Relaxed structures from a DFT study of interstitial H at the coincidence interface of B20 CoSi(001) with Ru(0001)

They can include metastable forms and reference structures, such as a clean host or a free molecule. Learned potentials proposed many of the starting structures, and made any amorphous part.

A periodic cell (Co60HRu60Si60), relaxed in r2SCAN with the first 35 atoms held:
181
Lattice="8.7644 4.3822 0 -4.3822 8.7644 0 -0.4454 -0.5317 22.0139" pbc="T T T"
Ru 6.152 5.039 18.235
Ru -1.704 7.624 18.247
Ru 2.967 8.652 18.239
Ru 4.85 10.353 18.237
Ru 2.068 1.656 18.336
Ru 1.381 4.234 18.259
Ru 0.808 6.862 18.334
Ru 5.459 7.745 18.303
Ru 2.334 11.246 18.254
Ru 4.05 3.344 18.369
Ru -1.215 5.095 18.37
Ru 0.221 9.456 18.442
Ru -0.606 2.473 18.492
Ru -0.081 -0.174 18.567
Ru 3.491 5.972 18.563
Si 1.518 5.778 20.31
Si -2.846 5.906 20.283
Si 5.727 5.969 20.322
Co 2.265 7.986 20.345
Si 1.44 10.272 20.301
Co 2.367 3.61 20.377
Co -2.054 3.701 20.404
Co 6.685 3.731 20.366
Co -2.191 8.228 20.38
Si 1.256 1.531 20.461
Si 0.102 3.701 20.8
Si 4.454 8.05 20.829
Si 0.047 8.065 20.764
Si 4.497 3.641 21.019
Co -0.761 5.935 21.112
Si -4.341 8.024 21.062
Co 3.595 10.253 21.07
Co -0.853 1.538 21.203
Co 3.602 5.895 21.247
Co -0.76 10.262 21.161
Co 1.808 5.439 0.418
Co -2.584 5.496 0.399
Co 1.812 9.834 0.395
Co 1.788 1.108 0.496
Si 2.699 3.309 0.509
Co 6.185 5.487 0.451
Si -1.689 7.725 0.459
Si 2.67 7.691 0.491
Si 7.052 7.737 0.501
Si 2.696 12.082 0.468
Si -0.331 5.517 1.235
Si 4.052 9.891 1.234
Si -0.352 1.148 1.293
Co 4.945 3.261 1.343
Si 4.06 5.511 1.309
Co 0.545 7.649 1.341
Co -3.846 7.652 1.331
Si -0.317 9.88 1.258
Co 0.55 3.283 1.37
Co 4.936 7.666 1.369
Co -1.654 4.22 2.618
Co 2.732 4.202 2.628
Co 7.111 4.196 2.612
Si -2.523 6.347 2.649
Co -1.649 8.581 2.615
Co 2.728 8.587 2.605
Si 1.858 1.965 2.686
Si 1.852 6.336 2.663
Si 6.237 6.347 2.679
Si 1.862 10.715 2.655
Co -0.393 2.016 3.539
Co 4.002 2.01 3.53
Si 4.875 4.146 3.485
Si 0.482 4.159 3.486
Co -0.389 6.392 3.525
Co 3.992 6.391 3.539
Si -3.893 8.536 3.471
Si 0.49 8.534 3.471
Si 4.863 8.542 3.482
Co 3.995 10.779 3.52
Co 1.802 1.093 4.806
Co -2.584 5.481 4.802
Co 1.805 5.474 4.812
Co 6.182 5.476 4.808
Si -1.703 7.718 4.849
Si 2.678 7.715 4.85
Co 1.807 9.86 4.8
Si -1.713 3.335 4.859
Si 2.681 3.332 4.867
Si 2.677 12.1 4.857
Si -0.337 1.149 5.671
Co 0.538 3.286 5.726
Co 4.915 3.288 5.73
Si -0.342 5.53 5.665
Si 4.047 5.519 5.68
Co -3.848 7.677 5.713
Co 0.544 7.661 5.707
Co 4.917 7.659 5.726
Si -0.327 9.909 5.667
Si 4.046 9.92 5.668
Co -1.661 4.21 6.983
Co 2.743 4.204 7.011
Co 7.119 4.224 6.983
Si -2.537 6.376 7.049
Co -1.642 8.606 6.971
Co 2.742 8.597 6.976
Si 1.861 1.965 7.071
Si 6.231 6.33 7.093
Si 1.86 6.355 7.076
Si 1.866 10.755 7.052
Si 0.487 4.191 7.833
Si 0.5 8.526 7.83
Si 4.852 8.543 7.846
Si -3.892 8.558 7.848
Co -0.377 2.011 7.905
Co 3.987 1.984 7.919
Si 4.89 4.134 7.901
Co -0.411 6.411 7.876
Co 4.008 6.379 7.904
Co 3.969 10.81 7.904
Co -2.603 5.465 9.121
Co 1.872 9.829 9.129
Co 1.899 1.041 9.228
Co 1.831 5.46 9.191
Si -1.712 3.301 9.276
Co 6.222 5.399 9.286
Si 2.66 3.328 9.368
Si 2.764 7.725 9.354
Si -1.621 7.668 9.537
Si 2.69 12.036 9.696
Co 0.633 7.563 9.944
Co -3.791 7.655 9.922
Si -0.235 1.108 10.008
Co 4.827 3.174 10.016
Co 0.468 3.383 9.982
Si -0.516 5.46 9.964
Si 4.037 5.522 10.036
Co 4.955 7.661 10.011
Si -0.193 9.705 10.023
Si 4.031 9.896 10.063
H 2.059 1.53 11.108
Ru -1.679 3.582 11.797
Ru 2.986 4.408 11.805
Ru -2.3 6.256 11.847
Ru 2.401 7.109 11.909
Ru 1.831 9.718 11.885
Ru 0.469 5.325 12.024
Ru -2.898 8.806 12.003
Ru 3.831 11.498 12.042
Ru 3.562 1.866 12.068
Ru 5.667 3.635 12.145
Ru 7.581 5.352 12.101
Ru 5.101 6.219 12.094
Ru -0.26 7.992 12.096
Ru 4.468 8.822 12.127
Ru 0.927 2.675 12.161
Ru -1.208 5.055 14.049
Ru -0.019 -0.165 14.133
Ru -0.642 2.461 14.128
Ru 4.051 3.354 14.136
Ru 3.453 5.942 14.098
Ru 0.86 6.83 14.108
Ru -1.813 7.68 14.103
Ru 2.864 8.553 14.067
Ru 0.264 9.475 14.1
Ru 4.945 10.359 14.111
Ru 2.303 11.177 14.125
Ru 2.04 1.545 14.212
Ru 1.474 4.184 14.161
Ru 5.572 7.689 14.171
Ru 6.112 5.086 14.258
Ru 3.612 1.854 16.245
Ru 5.598 3.568 16.222
Ru 0.325 5.375 16.2
Ru -2.254 6.2 16.198
Ru -0.221 7.999 16.184
Ru 4.448 8.862 16.165
Ru 1.806 9.707 16.212
Ru 3.855 11.538 16.193
Ru 0.909 2.72 16.269
Ru -1.673 3.603 16.266
Ru 3.008 4.504 16.274
Ru 7.738 5.376 16.282
Ru 4.98 6.249 16.257
Ru 2.41 7.097 16.257
Ru -2.85 8.826 16.274

A periodic cell (Co60HRu60Si60), relaxed in r2SCAN with the first 35 atoms held:
181
Lattice="8.7644 4.3822 0 -4.3822 8.7644 0 -0.4454 -0.5317 22.0139" pbc="T T T"
Ru 6.152 5.039 18.235
Ru -1.704 7.624 18.247
Ru 2.967 8.652 18.239
Ru 4.85 10.353 18.237
Ru 2.068 1.656 18.336
Ru 1.381 4.234 18.259
Ru 0.808 6.862 18.334
Ru 5.459 7.745 18.303
Ru 2.334 11.246 18.254
Ru 4.05 3.344 18.369
Ru -1.215 5.095 18.37
Ru 0.221 9.456 18.442
Ru -0.606 2.473 18.492
Ru -0.081 -0.174 18.567
Ru 3.491 5.972 18.563
Si 1.518 5.778 20.31
Si -2.846 5.906 20.283
Si 5.727 5.969 20.322
Co 2.265 7.986 20.345
Si 1.44 10.272 20.301
Co 2.367 3.61 20.377
Co -2.054 3.701 20.404
Co 6.685 3.731 20.366
Co -2.191 8.228 20.38
Si 1.256 1.531 20.461
Si 0.102 3.701 20.8
Si 4.454 8.05 20.829
Si 0.047 8.065 20.764
Si 4.497 3.641 21.019
Co -0.761 5.935 21.112
Si -4.341 8.024 21.062
Co 3.595 10.253 21.07
Co -0.853 1.538 21.203
Co 3.602 5.895 21.247
Co -0.76 10.262 21.161
Co 1.808 5.438 0.417
Co -2.585 5.495 0.399
Co 1.811 9.833 0.394
Co 1.787 1.107 0.496
Si 2.699 3.308 0.509
Co 6.184 5.486 0.45
Si -1.69 7.724 0.458
Si 2.669 7.69 0.49
Si 7.051 7.736 0.501
Si 2.695 12.081 0.467
Si -0.332 5.515 1.234
Si 4.051 9.889 1.233
Si -0.353 1.146 1.292
Co 4.945 3.259 1.342
Si 4.059 5.509 1.308
Co -3.847 7.65 1.33
Co 0.544 7.647 1.339
Si -0.318 9.879 1.257
Co 0.549 3.281 1.369
Co 4.935 7.665 1.367
Co -1.656 4.217 2.617
Co 2.731 4.199 2.627
Co 7.109 4.193 2.611
Si -2.526 6.344 2.647
Co -1.651 8.578 2.613
Co 2.727 8.584 2.603
Si 1.857 1.963 2.684
Si 1.85 6.334 2.661
Si 6.236 6.345 2.678
Si 1.861 10.712 2.654
Co -0.394 2.012 3.538
Co 4.001 2.007 3.527
Si 4.874 4.143 3.483
Si 0.48 4.155 3.484
Co -0.391 6.388 3.523
Co 3.991 6.388 3.537
Si -3.895 8.532 3.47
Si 0.488 8.53 3.469
Si 4.861 8.539 3.481
Co 3.994 10.775 3.519
Co 1.8 1.088 4.802
Co -2.588 5.477 4.8
Co 1.803 5.47 4.809
Co 6.181 5.472 4.806
Si -1.707 7.713 4.845
Si 2.676 7.712 4.848
Co 1.807 9.855 4.798
Si -1.716 3.33 4.857
Si 2.68 3.328 4.862
Si 2.675 12.096 4.856
Si -0.34 1.144 5.671
Co 0.536 3.281 5.723
Co 4.916 3.284 5.726
Si -0.346 5.525 5.661
Si 4.048 5.514 5.676
Co -3.852 7.673 5.713
Co 0.541 7.657 5.704
Co 4.914 7.654 5.726
Si -0.327 9.903 5.661
Si 4.042 9.916 5.669
Co -1.669 4.204 6.979
Co 2.747 4.197 7.003
Co 7.116 4.219 6.983
Si -2.544 6.372 7.047
Co -1.642 8.599 6.963
Co 2.738 8.592 6.977
Si 1.86 1.954 7.06
Si 6.231 6.323 7.094
Si 1.86 6.351 7.064
Si 1.863 10.748 7.055
Si 0.481 4.189 7.82
Si 0.494 8.516 7.835
Si 4.845 8.537 7.846
Co -0.38 2.001 7.909
Co 3.995 1.97 7.904
Si 4.895 4.127 7.901
Co -0.418 6.406 7.868
Co 4.007 6.372 7.901
Si -3.897 8.553 7.852
Co 3.962 10.809 7.91
Co -2.618 5.462 9.117
Co 1.854 9.82 9.139
Co 1.908 1.034 9.211
Co 1.845 5.455 9.163
Si -1.727 3.291 9.274
Si 2.669 3.292 9.319
Co 6.224 5.392 9.297
Si 2.757 7.718 9.351
Si -1.623 7.665 9.552
Si 2.685 12.033 9.715
Co 0.462 3.371 9.943
Si -0.534 5.448 9.94
Co 0.629 7.54 9.948
Co -3.788 7.657 9.931
Si -0.187 1.119 10.039
Co 4.809 3.162 10.019
Si 4.035 5.507 10.032
Co 4.943 7.653 10.013
Si -0.231 9.697 10.037
Si 4.02 9.892 10.063
H 1.386 4.087 11.154
Ru -1.696 3.581 11.804
Ru -2.289 6.258 11.84
Ru 3.058 4.413 11.871
Ru 2.41 7.118 11.918
Ru 1.845 9.726 11.889
Ru 0.421 5.375 12.024
Ru -2.873 8.848 11.984
Ru 3.839 11.495 12.04
Ru 3.512 1.863 12.075
Ru 5.672 3.632 12.143
Ru 7.576 5.35 12.103
Ru 5.101 6.221 12.098
Ru -0.261 8.009 12.093
Ru 4.469 8.827 12.127
Ru 0.947 2.608 12.16
Ru -0.012 -0.165 14.129
Ru -0.638 2.463 14.121
Ru 4.053 3.347 14.137
Ru -1.212 5.057 14.05
Ru 3.453 5.948 14.1
Ru 0.86 6.839 14.113
Ru -1.815 7.685 14.098
Ru 2.865 8.556 14.07
Ru 0.263 9.486 14.094
Ru 4.948 10.363 14.111
Ru 2.309 11.181 14.124
Ru 2.047 1.538 14.224
Ru 1.469 4.184 14.157
Ru 5.574 7.689 14.173
Ru 6.111 5.085 14.26
Ru 5.599 3.567 16.223
Ru 0.325 5.377 16.199
Ru -2.254 6.201 16.198
Ru -0.22 8.003 16.183
Ru 4.448 8.863 16.165
Ru 1.807 9.708 16.212
Ru 3.858 11.539 16.194
Ru 3.615 1.854 16.252
Ru 0.909 2.721 16.268
Ru -1.671 3.603 16.267
Ru 3.008 4.505 16.274
Ru 7.74 5.377 16.28
Ru 4.98 6.25 16.259
Ru 2.411 7.097 16.26
Ru -2.849 8.824 16.276

A periodic cell (Co60HRu60Si60), relaxed in r2SCAN with the first 35 atoms held:
181
Lattice="8.7644 4.3822 0 -4.3822 8.7644 0 -0.4454 -0.5317 22.0139" pbc="T T T"
Ru 6.152 5.039 18.235
Ru -1.704 7.624 18.247
Ru 2.967 8.652 18.239
Ru 4.85 10.353 18.237
Ru 2.068 1.656 18.336
Ru 1.381 4.234 18.259
Ru 0.808 6.862 18.334
Ru 5.459 7.745 18.303
Ru 2.334 11.246 18.254
Ru 4.05 3.344 18.369
Ru -1.215 5.095 18.37
Ru 0.221 9.456 18.442
Ru -0.606 2.473 18.492
Ru -0.081 -0.174 18.567
Ru 3.491 5.972 18.563
Si 1.518 5.778 20.31
Si -2.846 5.906 20.283
Si 5.727 5.969 20.322
Co 2.265 7.986 20.345
Si 1.44 10.272 20.301
Co 2.367 3.61 20.377
Co -2.054 3.701 20.404
Co 6.685 3.731 20.366
Co -2.191 8.228 20.38
Si 1.256 1.531 20.461
Si 0.102 3.701 20.8
Si 4.454 8.05 20.829
Si 0.047 8.065 20.764
Si 4.497 3.641 21.019
Co -0.761 5.935 21.112
Si -4.341 8.024 21.062
Co 3.595 10.253 21.07
Co -0.853 1.538 21.203
Co 3.602 5.895 21.247
Co -0.76 10.262 21.161
Co 1.814 5.437 0.418
Co -2.579 5.494 0.399
Co 6.19 5.484 0.45
Co 1.818 9.832 0.394
Co 1.794 1.106 0.496
Si 2.705 3.307 0.51
Si -1.684 7.723 0.459
Si 2.675 7.689 0.491
Si 7.057 7.735 0.502
Si 2.701 12.081 0.468
Si -0.323 5.513 1.234
Si 4.059 9.887 1.233
Si -0.345 1.144 1.292
Co 4.953 3.256 1.344
Si 4.067 5.507 1.308
Co -3.839 7.648 1.332
Co 0.553 7.644 1.342
Si -0.31 9.877 1.258
Co 0.557 3.278 1.371
Co 4.943 7.662 1.369
Co -1.642 4.213 2.619
Co 2.744 4.195 2.63
Co 7.122 4.189 2.613
Si -2.512 6.342 2.648
Co -1.637 8.575 2.615
Co 2.739 8.581 2.606
Si 1.87 1.96 2.687
Si 1.863 6.33 2.663
Si 6.249 6.341 2.679
Si 1.873 10.709 2.655
Co -0.379 2.007 3.54
Co 4.015 2.002 3.531
Si 4.888 4.138 3.486
Si 0.496 4.15 3.487
Co -0.376 6.384 3.525
Co 4.005 6.382 3.539
Si -3.88 8.529 3.472
Si 0.502 8.526 3.472
Si 4.875 8.535 3.482
Co 4.008 10.771 3.519
Co 1.818 1.084 4.806
Co -2.566 5.472 4.799
Co 1.822 5.464 4.811
Co 6.202 5.465 4.809
Si -1.686 7.71 4.848
Si 2.694 7.706 4.849
Co 1.824 9.851 4.8
Si -1.695 3.324 4.858
Si 2.698 3.322 4.87
Si 2.694 12.091 4.86
Si -0.318 1.139 5.675
Co 0.557 3.272 5.728
Co 4.934 3.276 5.732
Si -0.323 5.518 5.663
Si 4.066 5.504 5.677
Co 4.937 7.646 5.723
Co -3.83 7.668 5.713
Co 0.563 7.65 5.71
Si -0.309 9.9 5.668
Si 4.064 9.909 5.664
Co -1.634 4.193 6.982
Co 2.771 4.187 7.013
Co 7.142 4.211 6.991
Si -2.511 6.366 7.04
Co -1.619 8.596 6.969
Co 2.76 8.585 6.974
Si 1.887 1.956 7.077
Si 1.881 6.334 7.073
Si 6.26 6.316 7.093
Si 1.883 10.742 7.056
Si 0.516 4.172 7.835
Si 0.516 8.515 7.837
Si 4.878 8.53 7.834
Co -0.348 1.997 7.918
Co 4.009 1.974 7.924
Si 4.912 4.115 7.911
Co -0.388 6.395 7.871
Co 4.039 6.351 7.896
Si -3.865 8.551 7.85
Co 3.994 10.803 7.895
Co -2.573 5.452 9.107
Co 1.892 9.815 9.138
Co 1.935 1.025 9.23
Co 1.863 5.427 9.193
Si -1.687 3.282 9.279
Co 6.258 5.385 9.293
Si 2.775 7.691 9.283
Si 2.685 3.266 9.457
Si -1.593 7.656 9.551
Si 2.728 12.028 9.66
Si -0.492 5.441 9.949
Co 0.653 7.534 9.941
Co -3.755 7.651 9.923
Si -0.167 1.104 10.047
Co 4.871 3.149 10.024
Co 0.486 3.376 9.995
Si 4.07 5.5 10.03
Co 4.975 7.648 9.991
Si -0.198 9.687 10.034
Si 4.084 9.902 10.034
H 2.914 8.595 11.418
Ru -1.726 3.59 11.79
Ru 2.972 4.409 11.794
Ru -2.307 6.266 11.836
Ru 2.366 7.035 11.945
Ru 1.735 9.803 11.919
Ru 0.438 5.329 12.03
Ru -2.895 8.848 11.992
Ru 3.826 11.508 12.03
Ru 3.484 1.861 12.053
Ru 0.945 2.64 12.149
Ru 5.666 3.647 12.149
Ru 7.565 5.359 12.099
Ru 5.082 6.224 12.098
Ru -0.276 7.993 12.088
Ru 4.514 8.835 12.12
Ru -0.024 -0.162 14.129
Ru -0.64 2.468 14.114
Ru 4.039 3.349 14.124
Ru -1.219 5.059 14.052
Ru 3.45 5.942 14.111
Ru 0.848 6.836 14.113
Ru -1.823 7.687 14.101
Ru 2.857 8.558 14.082
Ru 0.238 9.486 14.091
Ru 4.94 10.371 14.112
Ru 2.302 11.189 14.129
Ru 2.034 1.548 14.218
Ru 1.465 4.18 14.153
Ru 5.569 7.686 14.182
Ru 6.104 5.092 14.263
Ru 3.607 1.856 16.247
Ru 5.592 3.569 16.221
Ru 0.32 5.375 16.198
Ru -2.259 6.203 16.198
Ru -0.227 8.003 16.186
Ru 4.445 8.867 16.164
Ru 1.798 9.71 16.211
Ru 3.853 11.541 16.197
Ru 0.905 2.723 16.269
Ru -1.673 3.604 16.266
Ru 3.004 4.502 16.271
Ru 7.736 5.379 16.28
Ru 4.975 6.249 16.263
Ru 2.406 7.097 16.261
Ru -2.855 8.828 16.277

A slab (Co60HRu60Si60, net moment 3.7 μB), relaxed in r2SCAN with the first 35 atoms held:
181
Lattice="8.7644 4.3822 0 -4.3822 8.7644 0 0 0 33.05" pbc="T T F"
Ru 1.381 4.234 12.715
Ru 6.152 5.039 12.69
Ru -1.704 7.624 12.703
Ru 2.967 8.652 12.695
Ru 4.85 10.353 12.693
Ru 2.334 11.246 12.71
Ru 2.068 1.656 12.791
Ru 4.05 3.344 12.825
Ru -1.215 5.095 12.826
Ru 0.808 6.862 12.789
Ru 5.459 7.745 12.759
Ru -0.606 2.473 12.948
Ru 0.221 9.456 12.897
Ru 3.491 5.972 13.019
Ru 4.301 12.973 13.023
Si -2.846 5.906 14.739
Co 2.367 3.61 14.833
Co 6.685 3.731 14.821
Si 1.518 5.778 14.766
Si 5.727 5.969 14.778
Co 2.265 7.986 14.801
Co -2.191 8.228 14.836
Si 1.44 10.272 14.757
Si 1.256 1.531 14.917
Co 6.71 8.083 14.86
Si 0.047 8.065 15.22
Si 0.102 3.701 15.255
Si 4.454 8.05 15.285
Si 4.497 3.641 15.475
Co 3.595 10.253 15.525
Si 4.423 12.406 15.517
Co -0.761 5.935 15.567
Co -0.76 10.262 15.617
Co 3.602 5.895 15.703
Co 7.911 5.92 15.659
H 3.374 10.017 5.449
Ru 3.56 1.849 6.516
Ru 0.937 2.721 6.54
Ru -1.686 3.592 6.514
Ru 5.596 3.617 6.528
Ru 2.987 4.47 6.529
Ru 0.349 5.342 6.53
Ru 7.655 5.35 6.522
Ru -2.249 6.23 6.517
Ru 5.018 6.222 6.525
Ru 2.396 7.086 6.518
Ru -0.22 7.97 6.515
Ru 4.447 8.841 6.493
Ru -2.858 8.866 6.526
Ru 1.809 9.732 6.484
Ru 3.87 11.508 6.475
Ru 2.884 8.575 8.544
Ru 0.258 9.475 8.549
Ru 4.934 10.357 8.532
Ru 2.317 11.213 8.546
Ru 2.024 1.567 8.588
Ru -0.619 2.452 8.568
Ru 4.047 3.334 8.562
Ru 1.44 4.203 8.588
Ru -1.199 5.062 8.567
Ru 6.118 5.088 8.576
Ru 3.47 5.955 8.58
Ru 0.857 6.833 8.566
Ru -1.779 7.71 8.558
Ru 5.541 7.697 8.563
Ru 4.369 12.991 8.57
Ru 5.599 3.591 10.646
Ru -0.216 8.007 10.647
Ru 4.455 8.858 10.613
Ru 3.859 11.544 10.646
Ru 3.601 1.861 10.69
Ru 0.912 2.72 10.716
Ru -1.683 3.592 10.723
Ru 3.012 4.502 10.733
Ru 0.328 5.378 10.675
Ru 7.722 5.372 10.719
Ru -2.267 6.214 10.655
Ru 5.005 6.242 10.693
Ru 2.413 7.103 10.717
Ru -2.85 8.845 10.724
Ru 1.803 9.727 10.658
Co 1.346 4.912 16.892
Co 5.728 4.955 16.925
Si -2.147 7.192 16.928
Co 1.348 9.297 16.874
Co 5.713 9.343 16.877
Si 2.245 11.55 16.94
Si 2.248 2.777 16.978
Si 2.22 7.156 16.966
Si 6.598 7.202 16.97
Co -3.053 9.342 16.971
Si -0.789 4.98 17.712
Si -0.778 9.35 17.741
Si 3.592 9.357 17.72
Co 0.101 2.74 17.844
Co 4.497 2.717 17.817
Si 3.604 4.976 17.787
Si 7.958 4.99 17.772
Co 0.094 7.104 17.825
Co 4.486 7.124 17.849
Co 4.467 11.489 17.806
Co 2.276 3.664 19.1
Co 6.654 3.655 19.089
Si 1.402 5.797 19.15
Co -2.096 8.037 19.09
Co 2.269 8.049 19.082
Co 6.656 8.063 19.088
Si 1.406 10.176 19.144
Si 5.786 10.19 19.133
Si 1.405 1.422 19.168
Si 5.786 5.805 19.162
Si 0.029 3.617 19.968
Si 4.421 3.607 19.964
Co -0.844 5.854 20.006
Co 3.542 5.854 20.023
Co 7.92 5.851 20.022
Si 0.036 7.995 19.965
Si 4.411 8.003 19.965
Co -0.834 10.237 20.021
Co 3.545 10.235 20.008
Si 4.42 12.373 19.955
Si 2.22 2.792 21.344
Co 1.352 4.937 21.297
Co 5.729 4.921 21.302
Si -2.154 7.172 21.34
Si 2.222 7.178 21.342
Si 6.608 7.175 21.341
Co -3.033 9.307 21.295
Co 1.353 9.318 21.297
Co 5.735 9.314 21.291
Si 2.229 11.553 21.34
Si -0.787 9.363 22.15
Co 0.078 2.749 22.211
Co 4.468 2.746 22.232
Si -0.785 4.987 22.152
Si 3.595 4.992 22.159
Si 7.979 4.985 22.157
Co 0.082 7.13 22.213
Co 4.471 7.137 22.21
Si 3.596 9.369 22.152
Co 4.471 11.514 22.211
Co 2.297 3.67 23.484
Co 6.666 3.676 23.486
Co -2.099 8.063 23.487
Co 2.287 8.054 23.49
Co 6.665 8.059 23.484
Si 1.388 1.435 23.555
Si 1.395 5.813 23.558
Si 5.774 5.812 23.557
Si 1.402 10.191 23.559
Si 5.776 10.196 23.557
Si 0.028 3.612 24.371
Si 4.411 3.614 24.382
Co -0.859 5.838 24.382
Co 3.532 5.844 24.382
Co 7.908 5.846 24.384
Si 0.029 7.987 24.373
Si 4.408 7.995 24.371
Co -0.863 10.23 24.376
Co 3.532 10.229 24.38
Si 4.408 12.38 24.371
Co 1.385 4.904 25.653
Co 5.768 4.913 25.657
Co -2.996 9.29 25.654
Co 1.384 9.291 25.655
Co 5.761 9.288 25.655
Si 2.26 2.76 25.936
Si -2.123 7.139 25.936
Si 2.257 7.143 25.92
Si 6.643 7.143 25.946
Si 2.258 11.525 25.931
Co 0.068 2.706 26.5
Co 4.449 2.698 26.504
Si 3.618 4.901 26.534
Si 8.003 4.92 26.545
Co 0.064 7.083 26.497
Co 4.444 7.084 26.499
Si -0.756 9.292 26.546
Si 3.618 9.302 26.541
Co 4.447 11.473 26.495
Si -0.756 4.915 26.55

A slab (Co60HRu60Si60, net moment 3.7 μB), relaxed in r2SCAN with the first 35 atoms held:
181
Lattice="8.7644 4.3822 0 -4.3822 8.7644 0 0 0 33.05" pbc="T T F"
Ru 1.381 4.234 12.715
Ru 6.152 5.039 12.69
Ru -1.704 7.624 12.703
Ru 2.967 8.652 12.695
Ru 4.85 10.353 12.693
Ru 2.334 11.246 12.71
Ru 2.068 1.656 12.791
Ru 4.05 3.344 12.825
Ru -1.215 5.095 12.826
Ru 0.808 6.862 12.789
Ru 5.459 7.745 12.759
Ru -0.606 2.473 12.948
Ru 0.221 9.456 12.897
Ru 3.491 5.972 13.019
Ru 4.301 12.973 13.023
Si -2.846 5.906 14.739
Co 2.367 3.61 14.833
Co 6.685 3.731 14.821
Si 1.518 5.778 14.766
Si 5.727 5.969 14.778
Co 2.265 7.986 14.801
Co -2.191 8.228 14.836
Si 1.44 10.272 14.757
Si 1.256 1.531 14.917
Co 6.71 8.083 14.86
Si 0.047 8.065 15.22
Si 0.102 3.701 15.255
Si 4.454 8.05 15.285
Si 4.497 3.641 15.475
Co 3.595 10.253 15.525
Si 4.423 12.406 15.517
Co -0.761 5.935 15.567
Co -0.76 10.262 15.617
Co 3.602 5.895 15.703
Co 7.911 5.92 15.659
H 0.856 6.82 5.485
Ru 3.559 1.842 6.519
Ru 0.935 2.726 6.544
Ru -1.681 3.591 6.519
Ru 5.608 3.612 6.528
Ru 2.996 4.466 6.525
Ru 0.342 5.32 6.499
Ru 7.658 5.35 6.521
Ru -2.273 6.229 6.517
Ru 5.015 6.226 6.527
Ru 2.43 7.103 6.487
Ru -0.246 7.994 6.487
Ru 4.434 8.846 6.518
Ru -2.849 8.866 6.527
Ru 1.829 9.752 6.507
Ru 3.863 11.492 6.497
Ru 0.266 9.478 8.543
Ru 4.937 10.357 8.538
Ru 2.02 1.57 8.593
Ru -0.617 2.45 8.572
Ru 4.046 3.337 8.559
Ru 1.442 4.204 8.588
Ru -1.201 5.065 8.567
Ru 6.12 5.086 8.578
Ru 3.471 5.954 8.583
Ru 0.856 6.832 8.56
Ru -1.785 7.709 8.562
Ru 5.536 7.701 8.56
Ru 2.883 8.579 8.553
Ru 2.316 11.213 8.553
Ru 4.366 12.985 8.562
Ru 5.597 3.59 10.649
Ru -0.217 8.007 10.639
Ru 4.455 8.859 10.616
Ru 3.601 1.86 10.687
Ru 0.913 2.723 10.715
Ru -1.682 3.592 10.719
Ru 3.011 4.502 10.733
Ru 0.328 5.379 10.669
Ru 7.723 5.372 10.718
Ru -2.267 6.213 10.659
Ru 5.006 6.242 10.691
Ru 2.412 7.103 10.715
Ru -2.85 8.845 10.721
Ru 1.801 9.727 10.666
Ru 3.861 11.543 10.651
Co 1.347 4.912 16.892
Co 5.727 4.954 16.925
Si -2.147 7.191 16.928
Co 1.347 9.297 16.874
Co 5.713 9.342 16.878
Si 2.245 11.55 16.94
Si 2.247 2.776 16.978
Si 2.219 7.156 16.966
Si 6.598 7.201 16.971
Co -3.053 9.342 16.971
Si -0.788 4.979 17.712
Si -0.778 9.35 17.741
Si 3.592 9.357 17.72
Co 0.101 2.74 17.844
Co 4.496 2.717 17.817
Si 3.604 4.975 17.787
Si 7.958 4.99 17.772
Co 0.093 7.103 17.826
Co 4.486 7.124 17.849
Co 4.467 11.488 17.806
Co 2.276 3.664 19.1
Co 6.655 3.655 19.089
Si 1.402 5.796 19.15
Co -2.096 8.037 19.09
Co 2.269 8.049 19.082
Co 6.655 8.063 19.088
Si 1.406 10.176 19.144
Si 5.786 10.19 19.133
Si 1.404 1.422 19.168
Si 5.785 5.804 19.163
Si 0.029 3.616 19.969
Si 4.421 3.607 19.964
Co -0.845 5.854 20.006
Co 3.542 5.854 20.023
Co 7.92 5.851 20.022
Si 0.036 7.995 19.965
Si 4.411 8.003 19.965
Co -0.834 10.237 20.021
Co 3.545 10.235 20.008
Si 4.42 12.373 19.955
Si 2.22 2.792 21.344
Co 1.352 4.937 21.297
Co 5.729 4.92 21.302
Si -2.154 7.172 21.341
Si 2.222 7.178 21.342
Si 6.609 7.175 21.342
Co -3.033 9.306 21.295
Co 1.353 9.318 21.298
Co 5.735 9.314 21.292
Si 2.229 11.553 21.34
Si -0.787 9.362 22.15
Co 0.078 2.75 22.211
Co 4.468 2.746 22.233
Si -0.784 4.987 22.153
Si 3.594 4.992 22.159
Si 7.979 4.985 22.157
Co 0.083 7.13 22.214
Co 4.471 7.137 22.21
Si 3.595 9.37 22.153
Co 4.471 11.514 22.211
Co 2.297 3.669 23.484
Co 6.666 3.676 23.486
Co -2.099 8.063 23.487
Co 2.287 8.054 23.49
Co 6.664 8.06 23.484
Si 1.388 1.435 23.555
Si 1.395 5.813 23.558
Si 5.774 5.812 23.557
Si 1.402 10.191 23.559
Si 5.775 10.196 23.558
Si 0.027 3.611 24.372
Si 4.411 3.614 24.382
Co -0.859 5.838 24.382
Co 3.532 5.844 24.383
Co 7.907 5.846 24.384
Si 0.029 7.987 24.373
Si 4.408 7.995 24.371
Co -0.863 10.23 24.375
Co 3.532 10.229 24.379
Si 4.408 12.38 24.371
Co 1.385 4.904 25.653
Co 5.768 4.913 25.657
Co -2.996 9.29 25.654
Co 1.384 9.291 25.655
Co 5.761 9.288 25.655
Si 2.259 2.761 25.936
Si -2.123 7.139 25.936
Si 2.257 7.144 25.921
Si 6.643 7.144 25.947
Si 2.258 11.525 25.931
Co 0.068 2.706 26.501
Co 4.449 2.698 26.504
Si 3.618 4.901 26.534
Si 8.004 4.92 26.546
Co 0.064 7.083 26.497
Co 4.444 7.084 26.5
Si -0.756 9.292 26.546
Si 3.617 9.302 26.541
Co 4.447 11.472 26.495
Si -0.756 4.915 26.551
